Relaxed structures: I4/mmm PbF4(001) on F-43m CdS(100)

2 cells of PbF4(001) on 2 of CdS(100), with [1-10] along [001]; the film is strained by −3.2% and −3.2% in the plane and +0.4% along its normal. The learned potential PET-MAD placed the film on the substrate, for up to three pairs of terminations. DFT then relaxed up to 6 Å on each side of the interface, with the rest of the substrate held and the rest of the film rigid, and the same atoms of each slab alone.

The interface (16 Cd, 40 F, 10 Pb and 16 S atoms), relaxed in r2SCAN+rVV10:
82
Lattice="4.1451 4.1451 0 -4.1451 4.1451 0 0 0 57.6" pbc="T T F"
S 1.972 4.136 7.011
Cd 2.097 2.537 8.77
Cd 2.101 5.748 8.758
S 0.008 2.068 10.173
S 0.016 6.221 10.17
Cd -4.126 4.144 11.647
Cd -0.021 4.146 11.641
S -2.072 4.145 13.099
S 2.072 4.145 13.099
Cd -2.072 2.072 14.565
Cd 2.073 2.073 14.565
S 0 2.072 16.03
S 0 6.218 16.03
Cd 0 0 17.496
Cd 0 4.145 17.496
S -2.072 4.145 18.961
S 2.072 4.145 18.961
Cd -2.072 2.072 20.427
Cd 2.072 2.072 20.427
S 0 2.072 21.892
S 0 6.218 21.892
Cd 0 0 23.358
Cd 0 4.145 23.358
S -2.072 4.145 24.823
S 2.072 4.145 24.823
Cd 1.94 6.258 26.279
Cd -1.842 6.288 26.375
S 0.031 1.476 27.266
S 0.093 6.109 28.01
S -0.437 1.843 29.238
Cd 0.069 4.253 29.754
Cd 0.359 7.745 29.984
F 2.207 3.537 30.434
F -1.93 4.454 30.607
F 1.096 5.811 31.269
F -0.172 0.572 32.108
F 0.073 3.49 32.17
Pb 1.986 4.193 32.492
F -1.434 6.423 32.731
Pb -2.188 4.227 33.448
F 1.855 5.457 34.059
F -0.222 3.512 34.831
F -0.124 7.65 34.829
F -2.323 5.546 35.1
F -0.164 1.397 36.861
F -2.248 3.466 36.868
Pb -0.175 3.469 36.865
F 1.897 3.466 36.868
F -0.164 5.542 36.861
Pb -0.175 7.614 36.865
F -2.245 5.542 38.734
F 1.9 5.542 38.734
F -0.174 3.469 38.857
F -0.174 7.614 38.857
F -0.175 1.393 40.728
F -2.237 3.469 40.721
F 1.908 3.469 40.721
Pb -2.248 5.541 40.726
F -0.175 5.538 40.728
Pb 1.897 5.541 40.726
F -0.173 3.469 42.594
F -0.173 7.614 42.594
F -2.247 5.541 42.717
F 1.898 5.541 42.717
F -0.164 1.397 44.582
F -2.248 3.466 44.589
Pb -0.175 3.469 44.586
F 1.897 3.466 44.589
F -0.164 5.542 44.582
Pb -0.175 7.614 44.586
F -0.174 3.47 46.57
F -2.242 5.546 46.572
F 1.903 5.546 46.572
F -0.174 7.615 46.57
F -0.177 1.381 48.621
F -2.242 3.477 48.624
F 1.903 3.477 48.624
F -0.177 5.527 48.621
Pb -2.248 5.55 48.55
Pb 1.897 5.55 48.55
F -2.259 5.555 50.513
F 1.886 5.555 50.513

The strained slab of I4/mmm PbF4(001) alone (40 F and 10 Pb atoms), relaxed in r2SCAN+rVV10:
50
Lattice="4.1451 4.1451 0 -4.1451 4.1451 0 0 0 33.6" pbc="T T F"
F -2.261 5.575 6.968
F 1.89 5.566 6.968
F -0.184 1.964 8.868
F -2.796 3.496 8.859
F 2.429 3.496 8.868
F -0.183 5.029 8.859
Pb -2.256 5.569 8.925
Pb 1.889 5.569 8.925
F -2.248 5.567 10.898
F 1.891 5.574 10.898
F -0.173 3.5 11.085
F -0.177 7.647 11.085
F -0.161 1.428 13.055
F -2.244 3.497 13.062
Pb -0.172 3.501 13.059
F 1.901 3.497 13.062
F -0.161 5.574 13.055
Pb -0.172 7.646 13.059
F -2.242 5.573 14.928
F 1.903 5.573 14.928
F -0.171 3.501 15.051
F -0.171 7.646 15.051
F -0.172 1.425 16.922
F -2.233 3.501 16.915
F 1.912 3.501 16.915
Pb -2.244 5.573 16.919
F -0.172 5.57 16.922
Pb 1.901 5.573 16.919
F -0.169 3.501 18.788
F -0.169 7.646 18.788
F -2.243 5.573 18.911
F 1.902 5.573 18.911
F -0.161 1.428 20.775
F -2.244 3.497 20.782
Pb -0.172 3.501 20.779
F 1.901 3.497 20.782
F -0.161 5.574 20.775
Pb -0.172 7.646 20.779
F -0.171 3.501 22.764
F -2.239 5.578 22.766
F 1.906 5.578 22.766
F -0.171 7.646 22.764
Pb -2.245 5.582 24.744
Pb 1.9 5.582 24.744
F -0.173 1.413 24.815
F -2.238 3.509 24.817
F 1.907 3.509 24.817
F -0.173 5.558 24.815
F -2.256 5.587 26.707
F 1.889 5.587 26.707

The interface (16 Cd, 40 F, 10 Pb and 16 S atoms), relaxed in r2SCAN+rVV10:
82
Lattice="4.1451 4.1451 0 -4.1451 4.1451 0 0 0 56" pbc="T T F"
Cd 0.002 8.282 7.02
S -1.817 4.143 7.221
S 1.823 4.144 7.225
Cd -2.072 2.071 8.714
Cd -2.072 6.214 8.712
S 0.001 2.061 10.197
S 0 6.23 10.197
Cd 0 0 11.647
Cd 0 4.145 11.647
S -2.072 4.145 13.112
S 2.072 4.145 13.112
Cd -2.072 2.072 14.578
Cd 2.073 2.073 14.578
S 0 2.072 16.043
S 0 6.218 16.043
Cd 0 0 17.509
Cd 0 4.145 17.509
S -2.072 4.145 18.974
S 2.072 4.145 18.974
Cd -2.072 2.072 20.44
Cd 2.072 2.072 20.44
S 0 2.072 21.905
S 0 6.218 21.905
Cd 0 0 23.371
Cd 0 4.145 23.371
S -2.062 4.164 24.802
S 2.064 4.151 24.803
Cd -2.058 2.086 26.302
Cd 2.073 2.084 26.331
S -0.003 1.904 27.713
S 0.018 6.441 27.687
Cd 0.017 4.176 28.597
F 2.112 4.105 29.557
F -2.068 4.321 29.572
F -1.703 2.153 31.098
F 0.031 4.509 31.061
F 1.498 2.132 31.339
F 0.015 7.728 31.279
Pb 2.179 4.242 31.62
Pb -2.063 4.261 31.641
F -0.584 1.196 33.239
F -0.891 5.593 33.239
F -2.48 3.427 33.432
F 1.364 3.816 33.415
Pb -0.665 1.412 35.319
F 1.407 1.409 35.322
F -0.654 3.485 35.316
Pb -0.665 5.557 35.319
F 1.407 5.554 35.322
F -0.654 7.63 35.316
F -2.735 3.485 37.188
F 1.41 3.485 37.188
F -0.664 1.412 37.311
F -0.664 5.557 37.311
Pb -2.738 3.484 39.18
F -0.665 3.481 39.182
Pb 1.407 3.484 39.18
F 3.48 3.481 39.182
F -2.727 5.557 39.176
F 1.418 5.557 39.176
F -0.663 1.412 41.048
F -0.663 5.557 41.048
F -2.737 3.485 41.171
F 1.408 3.485 41.171
Pb -0.665 1.412 43.04
F 1.407 1.409 43.042
F -0.654 3.485 43.036
Pb -0.665 5.557 43.04
F 1.407 5.554 43.042
F -0.654 7.63 43.036
F -0.664 1.413 45.024
F -2.732 3.49 45.026
F 1.413 3.49 45.026
F -0.664 5.558 45.024
Pb -2.738 3.493 47.004
Pb 1.407 3.493 47.004
F 1.413 1.42 47.078
F -0.667 3.47 47.075
F 1.413 5.565 47.078
F -0.667 7.615 47.075
F -2.749 3.498 48.967
F 1.396 3.498 48.967
